Relaxed crystal structures

NbMoBC (Cmcm), relaxed in r2SCAN:
{"group": "Cmcm", "cell": {"a": 3.152, "b": 17.558, "c": 3.125}, "sites": [["Mo", "4c", 0, 0.0691, 0.25], ["Nb", "4c", 0, 0.315, 0.25], ["B", "4c", 0, 0.4705, 0.25], ["C", "4c", 0, 0.1898, 0.25]]}

Nb2MoBC2 (Cmcm), relaxed in r2SCAN:
{"group": "Cmcm", "cell": {"a": 3.171, "b": 26.382, "c": 3.149}, "sites": [["Mo", "4c", 0, 0.0463, 0.25], ["Nb", "4c", 0, 0.2065, 0.25], ["Nb", "4c", 0, 0.3763, 0.25], ["B", "4c", 0, 0.4808, 0.25], ["C", "4c", 0, 0.1246, 0.25], ["C", "4c", 0, 0.2927, 0.25]]}

TaNb2SnC2 (P63/mmc), relaxed in r2SCAN:
{"group": "P6_3/mmc", "cell": {"a": 3.167, "c": 19.526}, "sites": [["Ta", "2a", 0, 0, 0], ["Nb", "4f", "1/3", "2/3", 0.1287], ["Sn", "2b", 0, 0, 0.25], ["C", "4f", "1/3", "2/3", 0.5659]]}

TaNbSnC (P-3m1), relaxed in r2SCAN:
{"group": "P-3m1", "cell": {"a": 3.15, "c": 15.731}, "sites": [["Ta", "2d", "1/3", "2/3", 0.078], ["C", "2c", 0, 0, 0.1551], ["Nb", "2d", "1/3", "2/3", 0.7658], ["Sn", "2d", "1/3", "2/3", 0.3919]]}

TaNbSnC (R-3m), relaxed in r2SCAN:
{"group": "R-3m", "cell": {"a": 3.185, "c": 44.676}, "sites": [["Ta", "6c", 0, 0, 0.3606], ["C", "6c", 0, 0, 0.0537], ["Nb", "6c", 0, 0, 0.7479], ["Sn", "6c", 0, 0, 0.4666]]}

TaNbC2 (P4/nmm), relaxed in r2SCAN:
{"group": "P4/nmm", "origin": 2, "cell": {"a": 3.159, "c": 8.958}, "sites": [["Nb", "2c", 0.25, 0.25, 0.1237], ["C", "2c", 0.25, 0.25, 0.3764], ["Ta", "2c", 0.25, 0.25, 0.6262], ["C", "2c", 0.25, 0.25, 0.8736]]}

TiNb2MoC4 (P21/m), relaxed in r2SCAN:
{"group": "P2_1/m", "cell": {"a": 6.258, "b": 3.117, "c": 8.816, "beta": 90.07}, "sites": [["Nb", "2e", 0.1266, 0.25, 0.1293], ["Nb", "2e", 0.6252, 0.25, 0.1322], ["Ti", "2e", 0.1196, 0.25, 0.621], ["Mo", "2e", 0.6269, 0.25, 0.619], ["C", "2e", 0.1227, 0.25, 0.3792], ["C", "2e", 0.6292, 0.25, 0.3781], ["C", "2e", 0.124, 0.25, 0.8707], ["C", "2e", 0.625, 0.25, 0.8732]]}

Nb2CrBC2 (Cmcm), relaxed in r2SCAN:
{"group": "Cmcm", "cell": {"a": 3.139, "b": 25.465, "c": 3.116}, "sites": [["Cr", "4c", 0, 0.0426, 0.25], ["Nb", "4c", 0, 0.2043, 0.25], ["Nb", "4c", 0, 0.3815, 0.25], ["B", "4c", 0, 0.4809, 0.25], ["C", "4c", 0, 0.1182, 0.25], ["C", "4c", 0, 0.2941, 0.25]]}
